Relaxed point defects in HgIn4As4Se (R3m)

Each is one defect in a periodic cell, named by the atoms that it adds and removes. Nearby atoms may have rearranged, and its site needn't be the most stable one. Unless it was free, the lattice is the bulk crystal's, which may come from another functional.

Hg in place of one In atom (As28Hg8In27Se7, charge -1), loosely relaxed in r2SCAN+rVV10:
70
Lattice="-8.6085 -7.4552 0 2.1521 -11.1828 0 0 -2.4851 17.6427" pbc="T T T"
Hg -4.375 -14.879 0.005
Hg -6.447 -11.251 0.003
Hg 0.053 -7.422 0.009
As -6.462 -18.627 2.555
As -4.305 -14.908 2.573
As -6.462 -11.167 2.572
As -2.161 -11.184 2.556
As -0.014 -7.457 2.576
As -4.309 -7.45 2.56
As -2.153 -3.723 2.557
In -6.454 -16.155 3.421
In -4.307 -12.43 3.42
In 0.005 -12.428 3.409
In -6.456 -8.693 3.42
In -2.157 -8.712 3.42
In -4.297 -4.975 3.414
In 0.007 -4.978 3.415
As -6.46 -16.147 6.068
As -4.309 -12.417 6.067
As 0 -12.415 6.056
As -6.462 -8.687 6.068
As -2.16 -8.697 6.068
As -4.313 -4.963 6.061
As -0.004 -4.97 6.062
In -6.451 -13.671 6.95
In -2.144 -13.666 6.931
In 0.005 -9.941 6.949
In -2.154 -6.215 6.934
In 0.003 -2.493 6.935
In -4.302 -17.396 6.955
In -4.305 -9.942 6.951
As -4.32 -17.382 9.591
As -6.457 -13.671 9.585
As -2.148 -13.651 9.566
As -4.311 -9.934 9.588
As 0.007 -9.925 9.584
As -2.169 -6.206 9.568
As -0.002 -2.489 9.569
In -6.454 -18.66 10.479
In -4.282 -14.899 10.479
In -6.455 -11.196 10.462
In -2.138 -11.176 10.455
In -4.313 -7.452 10.461
In -0.012 -7.444 10.472
In -2.15 -3.73 10.451
As -6.462 -18.657 13.094
As -4.297 -14.895 13.094
As -6.445 -11.201 13.101
As -2.137 -11.155 13.095
As -4.332 -7.458 13.099
As -0.013 -7.435 13.088
As -2.165 -3.735 13.09
Hg -6.458 -16.166 13.832
In -2.168 -16.154 13.926
In -4.264 -12.441 13.922
In 0.017 -12.44 13.92
In -6.479 -8.723 13.927
In -2.143 -8.668 13.922
In -0.002 -4.984 13.924
Se -6.466 -16.15 16.528
Se -2.166 -16.167 16.543
Se -4.314 -12.426 16.539
Se -0.01 -12.411 16.537
Se -6.457 -8.684 16.543
Se -2.147 -8.704 16.54
Se 0.012 -4.969 16.541
Hg -2.152 -13.677 17.627
Hg 2.146 -13.665 17.625
Hg -4.304 -9.944 17.632
Hg -2.147 -6.216 17.627

In in place of one Se atom (As28Hg7In29Se6, charge +1), relaxed in r2SCAN+rVV10:
70
Lattice="-8.6085 -7.4552 0 2.1521 -11.1828 0 0 -2.4851 17.6427" pbc="T T T"
Hg -3.938 -15.05 0.125
Hg -6.518 -10.965 0.248
Hg -0.3 -7.55 0.199
As -2.147 -11.152 2.53
As -4.322 -7.433 2.525
As -2.171 -3.702 2.535
As -6.466 -18.642 2.551
As -4.321 -14.892 2.629
As -0.031 -7.436 2.709
As -6.462 -11.122 2.768
In -6.465 -16.192 3.433
In -4.261 -12.394 3.444
In -0.008 -12.417 3.411
In -4.277 -4.978 3.428
In -2.211 -8.706 3.456
In -6.448 -8.616 3.495
In -0.042 -4.928 3.465
As 0.001 -12.409 6.039
As -6.455 -16.145 6.064
As -4.292 -12.416 6.074
As -6.458 -8.669 6.111
As -2.175 -8.685 6.082
As -4.305 -4.954 6.061
As -0.021 -4.965 6.086
In -4.292 -17.377 6.948
In -6.451 -13.662 6.914
In -2.13 -13.659 6.929
In -0.003 -9.935 6.912
In -0.004 -2.486 6.92
In -4.304 -9.944 6.957
In -2.16 -6.211 6.953
As -6.458 -13.668 9.546
As -0.01 -9.94 9.542
As -0.005 -2.498 9.545
As -4.294 -17.386 9.568
As -2.137 -13.667 9.559
As -4.304 -9.943 9.585
As -2.149 -6.218 9.587
In -6.451 -18.651 10.356
In -4.291 -14.906 10.397
In -6.456 -11.196 10.412
In -2.141 -11.197 10.429
In -4.296 -7.464 10.435
In 0.018 -7.474 10.427
In -2.141 -3.738 10.433
As -6.447 -18.653 12.974
As -4.332 -14.941 13.02
As -6.449 -11.204 13.056
As -2.146 -11.207 13.075
As -4.289 -7.469 13.078
As 0.081 -7.528 13.066
As -2.13 -3.753 13.082
In -2.167 -16.153 13.846
In -6.465 -8.715 13.834
In -4.297 -12.479 13.86
In 0.048 -12.439 13.853
In -2.106 -8.712 13.864
In 0.029 -5.047 13.853
In -6.375 -16.268 14.056
Se -2.123 -16.084 16.485
Se -4.383 -12.497 16.501
Se 0.051 -12.348 16.494
Se -6.516 -8.664 16.476
Se -2.198 -8.728 16.505
Se 0.025 -4.991 16.491
In -6.486 -16.111 16.842
Hg -2.134 -13.582 17.611
Hg -4.405 -10.007 17.6
Hg -2.114 -6.237 17.619
Hg -0.017 -2.501 17.641

In in place of one Se atom (As28Hg7In29Se6, charge +3), loosely relaxed in r2SCAN+rVV10:
70
Lattice="-8.6085 -7.4552 0 2.1521 -11.1828 0 0 -2.4851 17.6427" pbc="T T T"
Hg -2.262 -11.113 0.097
Hg -4.337 -7.557 0.095
Hg -2.093 -3.706 0.081
Hg -0.027 -0.188 0.058
Hg -3.695 -14.81 0.186
Hg -6.456 -10.777 0.198
Hg -0.638 -7.369 0.239
As -6.449 -18.702 2.589
As -4.324 -14.903 2.618
As -2.122 -11.147 2.617
As -4.352 -7.452 2.625
As -2.186 -3.736 2.606
As -6.459 -11.216 2.664
As -0.002 -7.458 2.655
In -6.452 -16.24 3.394
In 0.008 -12.45 3.465
In -4.253 -12.415 3.455
In -6.456 -8.736 3.518
In -2.187 -8.681 3.493
In -4.315 -4.984 3.483
In -0.04 -4.967 3.474
As -6.456 -16.14 6.023
As -4.301 -12.418 6.075
As -0.008 -12.417 6.083
As -6.463 -8.686 6.124
As -2.164 -8.679 6.104
As -4.304 -4.961 6.098
As -0.007 -4.967 6.089
In -4.309 -17.381 6.93
In -6.448 -13.674 6.91
In -2.149 -13.666 6.941
In -4.301 -9.949 6.939
In 0.014 -9.933 6.904
In -0.007 -2.49 6.931
In -2.145 -6.208 6.96
As 0.003 -9.937 9.545
As -4.298 -17.386 9.562
As -6.458 -13.67 9.552
As -2.153 -13.678 9.573
As -4.29 -9.951 9.566
As -2.151 -6.212 9.594
As 0.001 -2.501 9.559
In -6.445 -18.654 10.331
In -4.307 -14.916 10.408
In -6.44 -11.191 10.386
In -2.128 -11.204 10.391
In -4.302 -7.477 10.388
In 0.017 -7.473 10.401
In -2.143 -3.731 10.411
As -6.45 -18.722 13.011
As -6.453 -11.197 13.035
As -2.141 -11.238 13.04
As -4.294 -7.5 13.035
As -4.276 -14.931 13.076
As -0.012 -7.48 13.076
As -2.141 -3.756 13.055
In -6.44 -16.201 13.692
In -2.118 -16.219 13.827
In -4.31 -12.441 13.845
In -2.147 -8.774 13.833
In 0.027 -4.991 13.848
In -0.006 -12.482 13.9
In -6.416 -8.743 13.893
In -6.441 -17.771 16.283
Se -1.977 -15.972 16.444
Se -2.37 -8.613 16.449
Se -4.33 -12.423 16.472
Se 0.121 -12.276 16.538
Se -6.572 -8.588 16.53
Se 0.016 -5.052 16.468

In in place of one Se atom (As28Hg7In29Se6, charge -1), loosely relaxed in r2SCAN+rVV10:
70
Lattice="-8.6085 -7.4552 0 2.1521 -11.1828 0 0 -2.4851 17.6427" pbc="T T T"
Hg -2.122 -3.799 0.042
Hg -0.261 -6.894 0.138
Hg -6.825 -11.088 0.313
As -4.223 -14.986 2.431
As -6.415 -18.665 2.524
As -2.13 -11.218 2.534
As -4.283 -7.505 2.522
As -0.013 -7.523 2.637
As -2.098 -3.78 2.601
As -6.416 -11.221 2.806
In -6.368 -16.172 3.361
In -4.216 -12.578 3.402
In 0.047 -12.453 3.37
In -4.284 -5.018 3.399
In -2.165 -8.77 3.456
In -6.415 -8.687 3.472
In 0.019 -5.067 3.522
As -6.447 -16.166 6.023
As 0.021 -12.436 6.022
As -4.287 -4.989 6.049
As -4.28 -12.451 6.055
As -6.444 -8.696 6.105
As -2.167 -8.723 6.096
As 0.001 -5.007 6.14
In -4.288 -17.391 6.931
In -6.42 -13.706 6.943
In -2.113 -13.691 6.912
In 0.019 -9.964 6.912
In 0.013 -2.511 6.917
In -4.296 -9.986 6.958
In -2.165 -6.242 6.962
As -2.123 -13.666 9.549
As 0.019 -2.519 9.545
As -4.302 -17.4 9.558
As -6.439 -13.691 9.579
As -4.298 -9.962 9.597
As 0.002 -9.955 9.554
As -2.18 -6.213 9.586
In -6.442 -18.68 10.39
In -4.256 -14.926 10.427
In -0.016 -7.465 10.406
In -2.129 -3.73 10.449
In -6.44 -11.215 10.459
In -2.131 -11.208 10.469
In -4.314 -7.477 10.455
As -6.446 -18.702 13
As -4.298 -14.961 13.039
As -0.002 -7.497 13.021
As -6.436 -11.213 13.102
As -2.153 -11.217 13.12
As -4.321 -7.476 13.087
As -2.121 -3.732 13.085
In -6.452 -16.248 13.903
In -2.123 -16.167 13.913
In -4.296 -12.509 13.946
In -2.145 -8.711 13.922
In 0.026 -5.038 13.902
In 0.037 -12.439 13.963
In -6.465 -8.733 13.965
Se -1.866 -15.974 16.504
Se -2.495 -8.72 16.517
Se -0.047 -4.862 16.524
In -6.558 -16.052 16.601
Se -4.468 -12.709 16.564
Se 0.07 -12.071 16.558
Se -6.429 -8.536 16.563
Hg -4.216 -16.92 17.435
Hg -6.462 -20.93 17.588
Hg -2.017 -13.46 17.607
Hg -4.599 -10.223 17.601

In in place of one Se atom (As28Hg7In29Se6, charge -3), loosely relaxed in r2SCAN+rVV10:
70
Lattice="-8.6085 -7.4552 0 2.1521 -11.1828 0 0 -2.4851 17.6427" pbc="T T T"
Hg -1.898 -3.586 0.027
Hg -4.374 -14.22 0.112
As -6.458 -11.256 2.276
As -6.451 -18.633 2.496
As -2.198 -11.224 2.576
As -4.329 -7.508 2.552
As -0.061 -7.47 2.56
As -2.089 -3.756 2.592
As -4.264 -14.912 2.654
In -6.48 -8.838 3.308
In -6.475 -16.146 3.359
In 0.012 -12.43 3.364
In -2.16 -8.735 3.425
In -4.265 -5.013 3.375
In 0.12 -5.006 3.429
In -4.393 -12.423 3.452
As -6.466 -16.158 6.034
As 0.016 -12.411 6.033
As -6.46 -8.71 5.996
As -4.279 -4.982 6.049
As -4.31 -12.41 6.105
As -2.176 -8.719 6.091
As 0.018 -4.969 6.079
In -4.295 -17.412 6.888
In -2.124 -13.675 6.906
In 0.004 -9.944 6.948
In -2.134 -6.228 6.938
In 0.02 -2.486 6.924
In -6.446 -13.692 6.957
In -4.327 -9.938 6.975
As -4.335 -17.404 9.537
As -6.453 -13.68 9.599
As -2.137 -13.647 9.557
As -4.32 -9.931 9.611
As 0.014 -9.942 9.59
As -2.151 -6.215 9.58
As 0.015 -2.5 9.556
In -4.274 -14.931 10.446
In -2.134 -3.728 10.44
In -6.446 -18.684 10.516
In -6.455 -11.203 10.488
In -2.142 -11.172 10.476
In -0.001 -7.465 10.498
In -4.322 -7.434 10.451
As -6.451 -18.435 13.135
As -4.322 -14.87 13.069
As 0.025 -14.853 13.075
As -6.449 -11.163 13.115
As -2.129 -11.107 13.117
As -4.338 -7.4 13.075
As 0.015 -7.438 13.122
In -2.15 -16.083 13.913
In 0.057 -12.374 13.944
In -6.503 -8.667 13.947
In -4.245 -12.404 13.96
In -2.168 -8.615 13.976
In -0.006 -4.962 13.974
In -6.431 -15.89 14.409
In -6.509 -17.891 16.479
Se -1.998 -16.262 16.509
Se -4.436 -12.654 16.539
Se -0.144 -12.466 16.553
Se -6.353 -8.664 16.555
Se -2.455 -8.594 16.562
Se 0.263 -4.984 16.564
Hg -6.51 -14.749 17.176
Hg 2.144 -13.649 17.514
Hg -2.232 -13.815 17.623
Hg -4.391 -10.25 17.612
Hg -0.083 -9.248 17.61

In in place of one Se atom (As28Hg7In29Se6, charge +2, atomic moments summing to 0.5 μB), relaxed in r2SCAN+rVV10:
70
Lattice="-8.6085 -7.4552 0 2.1521 -11.1828 0 0 -2.4851 17.6427" pbc="T T T"
Hg -2.175 -11.044 0.025
Hg -4.441 -7.484 0.014
Hg -2.088 -3.694 0.033
Hg -3.715 -14.764 0.242
Hg -6.449 -10.782 0.158
Hg -0.623 -7.33 0.282
As -6.456 -18.705 2.541
As -6.455 -11.226 2.632
As -2.128 -11.161 2.565
As -4.35 -7.466 2.566
As -2.175 -3.737 2.572
As -4.289 -14.922 2.684
As -0.019 -7.472 2.707
In -6.443 -16.254 3.397
In 0.002 -12.448 3.439
In -4.248 -12.413 3.454
In -6.459 -8.734 3.478
In -2.214 -8.713 3.48
In -4.27 -5.019 3.484
In -0.036 -4.963 3.468
As -6.455 -16.158 6.027
As -4.298 -12.417 6.077
As -0.01 -12.426 6.062
As -6.462 -8.697 6.092
As -2.175 -8.691 6.095
As -4.288 -4.974 6.1
As -0.004 -4.974 6.083
In -4.298 -17.397 6.919
In -6.444 -13.685 6.905
In -2.148 -13.676 6.944
In 0.004 -9.945 6.899
In -0.005 -2.496 6.921
In -4.308 -9.949 6.957
In -2.137 -6.223 6.973
As -4.295 -17.408 9.544
As -6.453 -13.687 9.541
As -0.002 -9.957 9.531
As -0.004 -2.513 9.542
As -2.159 -13.7 9.576
As -4.297 -9.96 9.58
As -2.136 -6.239 9.603
In -6.446 -18.666 10.335
In -4.317 -14.947 10.422
In -6.453 -11.209 10.389
In -2.131 -11.221 10.401
In -4.3 -7.482 10.412
In 0.038 -7.501 10.42
In -2.141 -3.752 10.411
As -6.449 -18.682 12.966
As -6.455 -11.219 13.032
As -2.136 -11.241 13.044
As -4.348 -14.971 13.075
As -4.305 -7.502 13.054
As 0.051 -7.53 13.078
As -2.14 -3.771 13.055
In -2.156 -16.196 13.809
In -4.299 -12.478 13.819
In -2.127 -8.754 13.814
In -6.469 -8.747 13.846
In 0.022 -5.041 13.829
In 0.044 -12.473 13.85
In -6.44 -16.264 14.021
Se -2.005 -15.974 16.443
Se -2.345 -8.62 16.447
Se -4.321 -12.407 16.459
Se 0.103 -12.245 16.487
Se -6.569 -8.554 16.48
Se 0.02 -5.001 16.462
In -6.462 -17.51 16.689
Hg -0.024 -2.55 17.632

In in place of one Se atom (As28Hg7In29Se6, charge -2, atomic moments summing to 0.6 μB), loosely relaxed in r2SCAN+rVV10:
70
Lattice="-8.6085 -7.4552 0 2.1521 -11.1828 0 0 -2.4851 17.6427" pbc="T T T"
Hg -2.109 -3.769 0.026
Hg -0.135 -7.046 0.052
Hg -6.721 -11.221 0.187
As -4.258 -14.952 2.459
As -6.434 -18.621 2.551
As -2.154 -11.204 2.551
As -4.293 -7.479 2.561
As -0.047 -7.507 2.627
As -2.114 -3.757 2.595
As -6.449 -11.166 2.748
In -6.41 -16.126 3.384
In -4.277 -12.523 3.39
In 0.032 -12.433 3.368
In -4.306 -4.982 3.4
In -2.167 -8.753 3.481
In -6.438 -8.672 3.475
In 0.023 -5.044 3.481
As -6.447 -16.161 6.047
As 0.025 -12.426 6.024
As -4.289 -12.444 6.055
As -6.449 -8.683 6.116
As -2.177 -8.732 6.123
As -4.291 -4.981 6.056
As -0.003 -5.006 6.115
In -6.428 -13.696 6.947
In -2.114 -13.677 6.9
In 0.02 -9.958 6.928
In 0.013 -2.516 6.912
In -4.287 -17.385 6.952
In -4.315 -9.987 6.975
In -2.164 -6.239 6.951
As -2.109 -13.65 9.534
As 0.019 -2.527 9.542
As -4.3 -17.395 9.577
As -6.439 -13.689 9.581
As -4.309 -9.961 9.613
As 0.013 -9.944 9.566
As -2.184 -6.215 9.573
In -6.438 -18.69 10.4
In -4.239 -14.908 10.416
In -0.02 -7.452 10.418
In -2.132 -3.737 10.444
In -6.447 -11.222 10.481
In -2.126 -11.194 10.465
In -4.311 -7.474 10.472
As -6.438 -18.698 13.004
As -4.271 -14.935 13.017
As -0.008 -7.479 13.027
As -6.439 -11.228 13.115
As -2.133 -11.199 13.104
As -4.319 -7.479 13.099
As -2.124 -3.748 13.073
In -6.429 -16.216 13.862
In -2.126 -16.169 13.935
In -4.266 -12.486 13.95
In 0.04 -12.456 13.944
In -6.462 -8.748 13.971
In -2.139 -8.706 13.951
In 0.016 -5.029 13.958
Se -1.952 -16.05 16.523
In -6.555 -16.043 16.531
Se -4.365 -12.621 16.546
Se 0.025 -12.193 16.531
Se -2.441 -8.696 16.538
Se -6.414 -8.632 16.563
Se -0.06 -4.818 16.55
Hg -4.319 -17.087 17.427
Hg -6.473 -20.932 17.614
Hg -2.026 -13.538 17.617
Hg -4.491 -10.197 17.635

In in place of one As atom (As27Hg7In29Se7, charge -2), loosely relaxed in r2SCAN+rVV10:
70
Lattice="-8.6085 -7.4552 0 2.1521 -11.1828 0 0 -2.4851 17.6427" pbc="T T T"
Hg -2.199 -11.233 0.047
Hg -6.469 -11.14 0.032
Hg -4.238 -7.484 0.02
As -0.002 -7.464 2.534
As -2.144 -3.715 2.526
As -6.463 -18.63 2.561
As -4.312 -14.906 2.555
As -6.468 -11.158 2.595
As -2.178 -11.197 2.608
As -4.296 -7.448 2.583
In -6.453 -16.156 3.418
In -4.325 -12.443 3.444
In 0.007 -12.434 3.418
In -6.453 -8.683 3.435
In -2.142 -8.704 3.414
In -4.286 -4.957 3.389
In -0.003 -4.992 3.393
As -2.176 -8.689 6.048
As -0.006 -4.995 6.033
As -4.283 -4.941 6.029
As -6.458 -16.151 6.057
As -4.321 -12.425 6.082
As 0 -12.417 6.056
As -6.469 -8.686 6.071
In -4.268 -17.376 6.914
In -2.143 -13.659 6.947
In -0.017 -9.928 6.919
In -2.154 -6.218 6.949
In -0.001 -2.524 6.918
In -6.461 -13.684 6.959
In -4.311 -9.942 6.952
As -4.296 -17.378 9.522
As -0.009 -9.925 9.527
As -0.009 -2.489 9.527
As -6.455 -13.668 9.586
As -2.15 -13.645 9.575
As -4.318 -9.938 9.581
As -2.16 -6.21 9.582
In -6.447 -18.637 10.442
In -4.284 -14.922 10.462
In -6.475 -11.183 10.463
In -2.137 -11.164 10.467
In -4.319 -7.454 10.462
In 0.003 -7.467 10.468
In -2.143 -3.725 10.455
In -6.465 -18.617 13.134
As -4.249 -14.855 13.095
As -0.13 -14.944 13.087
As -6.447 -11.236 13.096
As -2.162 -11.153 13.1
As -4.274 -7.568 13.097
As 0.041 -7.35 13.1
In -2.203 -16.286 13.897
In -6.41 -16.086 13.939
In -4.273 -12.406 13.914
In -2.049 -8.675 13.889
In -0.068 -4.889 13.882
In -0.026 -12.475 13.954
In -6.456 -8.768 13.97
Se -2.175 -16.179 16.524
Se -4.304 -12.43 16.538
Se -2.12 -8.697 16.52
Se -0.004 -4.933 16.516
Se -6.45 -16.066 16.596
Se -0.089 -12.479 16.606
Se -6.39 -8.747 16.617
Hg -4.336 -17.417 17.619
Hg 2.139 -13.636 17.626
Hg 0.042 -9.965 17.597
Hg -2.139 -6.208 17.594

In in place of one As atom (As27Hg7In29Se7, charge -1, atomic moments summing to 0.6 μB), relaxed in r2SCAN+rVV10:
70
Lattice="-8.6085 -7.4552 0 2.1521 -11.1828 0 0 -2.4851 17.6427" pbc="T T T"
Hg -6.445 -18.609 -0.001
Hg -4.291 -14.962 0.005
Hg -4.212 -7.483 0.033
Hg -2.21 -11.251 0.05
Hg -6.459 -11.072 0.052
As -2.15 -3.717 2.533
As -6.464 -18.628 2.567
As -4.306 -14.906 2.574
As -6.465 -11.163 2.605
As -2.177 -11.186 2.603
As -0.005 -7.467 2.557
As -4.298 -7.449 2.586
In -6.451 -16.154 3.424
In -4.315 -12.44 3.444
In -0.001 -12.433 3.41
In -6.453 -8.685 3.43
In -2.148 -8.7 3.427
In -4.286 -4.962 3.403
In -0.008 -4.992 3.386
As -0.011 -12.423 6.049
As -4.285 -4.951 6.04
As -0.009 -5.001 6.023
As -6.461 -16.152 6.061
As -4.318 -12.427 6.082
As -6.468 -8.689 6.061
As -2.181 -8.689 6.057
In -4.276 -17.386 6.9
In -6.462 -13.68 6.945
In -2.15 -13.67 6.947
In -4.315 -9.945 6.942
In -0.021 -9.935 6.903
In -2.15 -6.217 6.948
In -0.005 -2.527 6.873
As -4.3 -17.4 9.512
As -0.015 -9.939 9.516
As -0.006 -2.518 9.482
As -6.458 -13.666 9.579
As -2.163 -13.668 9.585
As -4.318 -9.939 9.573
As -2.143 -6.212 9.586
In -6.458 -18.681 10.363
In -4.308 -14.948 10.439
In -6.472 -11.18 10.449
In -2.146 -11.179 10.439
In -4.306 -7.456 10.437
In 0.017 -7.485 10.448
In -2.135 -3.724 10.44
In -6.451 -18.657 13.057
As -4.319 -14.951 13.087
As -0.029 -14.85 13.083
As -6.466 -11.154 13.091
As -2.264 -11.173 13.078
As -4.209 -7.47 13.076
As 0.051 -7.401 13.096
In -2.134 -16.177 13.893
In -4.371 -12.468 13.909
In -2.071 -8.695 13.903
In -0.027 -4.907 13.905
In -0.119 -12.354 13.988
In -6.362 -8.651 13.987
In -6.466 -16.121 14.096
Se -2.163 -16.175 16.514
Se -4.298 -12.43 16.524
Se -2.108 -8.7 16.521
Se -0.005 -4.94 16.523
Se -0.072 -12.484 16.605
Se -6.374 -8.75 16.611
Se -6.444 -16.077 16.688
Hg 0.018 -9.995 17.633
Hg -2.145 -6.213 17.61

In in place of one Hg atom (As28Hg6In29Se7, charge +1), relaxed in r2SCAN+rVV10:
70
Lattice="-8.6085 -7.4552 0 2.1521 -11.1828 0 0 -2.4851 17.6427" pbc="T T T"
Hg -4.352 -14.86 0.04
Hg -6.379 -11.193 0.037
Hg -2.194 -11.237 0.037
Hg -4.24 -7.492 0.048
Hg -0.004 -7.385 0.044
Hg -2.223 -3.728 0.046
As -6.461 -18.637 2.476
As -4.308 -14.909 2.587
As -6.463 -11.187 2.585
As -2.163 -11.179 2.585
As -0.011 -7.464 2.59
As -4.311 -7.443 2.592
As -2.145 -3.728 2.592
In -6.452 -16.165 3.413
In -4.304 -12.434 3.443
In 0 -12.429 3.41
In -6.454 -8.707 3.408
In -2.159 -8.707 3.441
In -4.296 -4.967 3.44
In 0.008 -4.991 3.44
As -6.469 -8.689 6.049
As -6.462 -16.164 6.053
As -4.31 -12.42 6.077
As 0.007 -12.411 6.051
As -2.159 -8.694 6.076
As -4.308 -4.961 6.075
As -0.006 -4.97 6.075
In -4.299 -17.401 6.931
In -6.454 -13.685 6.925
In -2.14 -13.662 6.927
In -4.309 -9.94 6.932
In 0.001 -9.942 6.941
In -2.153 -6.218 6.941
In 0.003 -2.49 6.929
As -4.307 -17.393 9.571
As -6.46 -13.67 9.566
As -2.15 -13.658 9.568
As -4.306 -9.938 9.575
As -0.002 -9.929 9.582
As -2.163 -6.212 9.582
As -0.005 -2.481 9.569
In -6.451 -18.643 10.432
In -4.296 -14.914 10.424
In -6.453 -11.191 10.423
In -2.143 -11.186 10.442
In -4.307 -7.466 10.445
In 0.001 -7.451 10.444
In -2.149 -3.733 10.43
As -6.46 -18.63 13.081
As -4.304 -14.908 13.069
As -6.453 -11.185 13.075
As -2.14 -11.181 13.094
As -4.317 -7.467 13.096
As -0.007 -7.438 13.095
As -2.161 -3.731 13.081
In -2.156 -16.168 13.916
In -6.451 -16.148 13.911
In -4.29 -12.434 13.912
In 0.02 -12.444 13.921
In -6.47 -8.716 13.919
In -2.145 -8.704 13.929
In 0.006 -4.956 13.922
Se -2.183 -16.171 16.526
Se -6.476 -16.13 16.522
Se -4.284 -12.417 16.523
Se -2.155 -8.679 16.539
Se 0.014 -12.434 16.57
Se -6.478 -8.714 16.569
Se -0.004 -4.944 16.57
In -0.001 -2.484 17.501

Se in place of one As atom (As63Hg16In64Se17, charge +1), relaxed in r2SCAN+rVV10:
160
Lattice="-17.2171 0 0 -8.6085 -14.9104 0 -8.6085 4.9701 17.6427" pbc="T T T"
Hg -19.363 -11.179 0.011
Hg -15.072 -11.182 0.011
Hg -10.762 -11.124 0.007
Hg -6.458 -11.125 0.008
Hg -21.527 -7.455 0.015
Hg -17.217 -7.465 0.01
Hg -12.908 -7.453 0.014
Hg -8.609 -7.441 0.014
Hg -15.012 -3.758 0.007
Hg -2.206 -3.761 0.01
Hg -10.746 -3.736 0.015
Hg -6.468 -3.735 0.015
Hg -12.86 -0.029 0.008
Hg -8.605 -0.007 0.015
Hg -4.351 -0.03 0.01
Se -17.214 -0.001 2.466
As -23.666 -11.191 2.566
As -19.366 -11.181 2.57
As -15.069 -11.183 2.57
As -10.772 -11.193 2.566
As -21.52 -7.455 2.574
As -17.215 -7.462 2.57
As -12.912 -7.457 2.573
As -8.609 -7.457 2.573
As -19.351 -3.734 2.567
As -15.073 -3.733 2.565
As -10.759 -3.727 2.574
As -6.452 -3.729 2.574
As -12.917 0.015 2.565
As -8.608 -0.001 2.574
As -4.299 0.01 2.568
In -25.828 -12.373 3.437
In -21.511 -12.415 3.435
In -17.219 -12.427 3.428
In -12.927 -12.422 3.436
In -23.675 -8.695 3.426
In -19.369 -8.697 3.427
In -15.062 -8.7 3.427
In -10.758 -8.698 3.427
In -21.519 -4.968 3.428
In -17.21 -4.988 3.435
In -12.906 -4.97 3.428
In -8.607 -4.971 3.425
In -19.415 -1.274 3.443
In -15.015 -1.272 3.442
In -10.763 -1.244 3.427
In -6.457 -1.247 3.428
As -25.826 -12.441 6.064
As -21.517 -12.419 6.071
As -17.217 -12.423 6.069
As -12.918 -12.422 6.072
As -23.671 -8.697 6.065
As -19.367 -8.696 6.069
As -15.065 -8.697 6.069
As -10.762 -8.7 6.066
As -21.517 -4.969 6.067
As -17.215 -4.974 6.072
As -12.913 -4.97 6.067
As -8.607 -4.969 6.065
As -19.354 -1.232 6.069
As -15.079 -1.231 6.067
As -10.762 -1.238 6.066
As -6.455 -1.239 6.067
In -25.824 -9.939 6.926
In -21.519 -9.933 6.941
In -17.216 -9.939 6.941
In -12.914 -9.936 6.942
In -23.672 -6.21 6.933
In -19.369 -6.214 6.941
In -15.061 -6.215 6.941
In -10.758 -6.212 6.932
In -21.521 -2.483 6.927
In -17.216 -2.496 6.943
In -12.913 -2.484 6.926
In -8.609 -2.484 6.933
In -10.757 1.245 6.941
In -6.461 1.243 6.942
In -19.38 1.252 6.943
In -15.054 1.252 6.941
As -25.823 -9.944 9.564
As -21.518 -9.938 9.579
As -17.215 -9.939 9.581
As -12.912 -9.94 9.58
As -23.67 -6.211 9.57
As -19.366 -6.212 9.579
As -15.062 -6.213 9.579
As -10.759 -6.212 9.57
As -21.516 -2.481 9.565
As -17.215 -2.483 9.577
As -12.915 -2.482 9.564
As -8.607 -2.484 9.57
As -19.367 1.244 9.577
As -15.063 1.244 9.575
As -10.759 1.245 9.579
As -6.456 1.244 9.58
In -27.974 -11.18 10.443
In -23.672 -11.18 10.443
In -19.367 -11.181 10.45
In -25.823 -7.456 10.433
In -21.52 -7.453 10.444
In -17.215 -7.455 10.45
In -12.909 -7.454 10.444
In -23.67 -3.725 10.433
In -19.369 -3.726 10.442
In -15.061 -3.727 10.442
In -10.761 -3.726 10.434
In -21.521 0.001 10.442
In -17.215 0.002 10.444
In -12.91 0 10.442
In -8.608 -0.001 10.444
In -15.064 -11.182 10.45
As -27.972 -11.182 13.083
As -23.672 -11.182 13.082
As -19.363 -11.181 13.095
As -15.064 -11.181 13.095
As -25.822 -7.456 13.074
As -21.52 -7.453 13.086
As -17.214 -7.458 13.094
As -12.907 -7.454 13.086
As -23.67 -3.727 13.075
As -19.367 -3.725 13.082
As -15.061 -3.726 13.082
As -10.759 -3.727 13.075
As -21.517 -0.001 13.082
As -17.214 0 13.083
As -12.911 -0.001 13.082
As -8.606 -0.002 13.086
In -27.971 -8.698 13.931
In -23.673 -8.698 13.93
In -19.371 -8.694 13.933
In -15.057 -8.694 13.932
In -25.823 -4.97 13.923
In -21.52 -4.966 13.929
In -17.215 -4.966 13.925
In -12.91 -4.967 13.93
In -23.668 -1.244 13.929
In -19.365 -1.242 13.934
In -15.063 -1.242 13.935
In -10.76 -1.245 13.929
In -21.515 2.484 13.925
In -17.214 2.485 13.934
In -12.912 2.484 13.926
In -8.606 2.48 13.933
Se -27.965 -8.689 16.537
Se -23.678 -8.691 16.536
Se -30.12 -4.963 16.536
Se -25.824 -4.968 16.529
Se -21.53 -4.963 16.536
Se -17.217 -4.952 16.532
Se -27.976 -1.252 16.536
Se -23.672 -1.25 16.536
Se -19.369 -1.24 16.539
Se -15.062 -1.24 16.539
Se -21.505 2.481 16.533
Se -17.214 2.489 16.539
Se -12.923 2.481 16.533
Se -32.228 -8.665 16.557
Se -19.418 -8.665 16.559
Se -25.823 2.424 16.56
Hg -17.214 -9.943 17.283
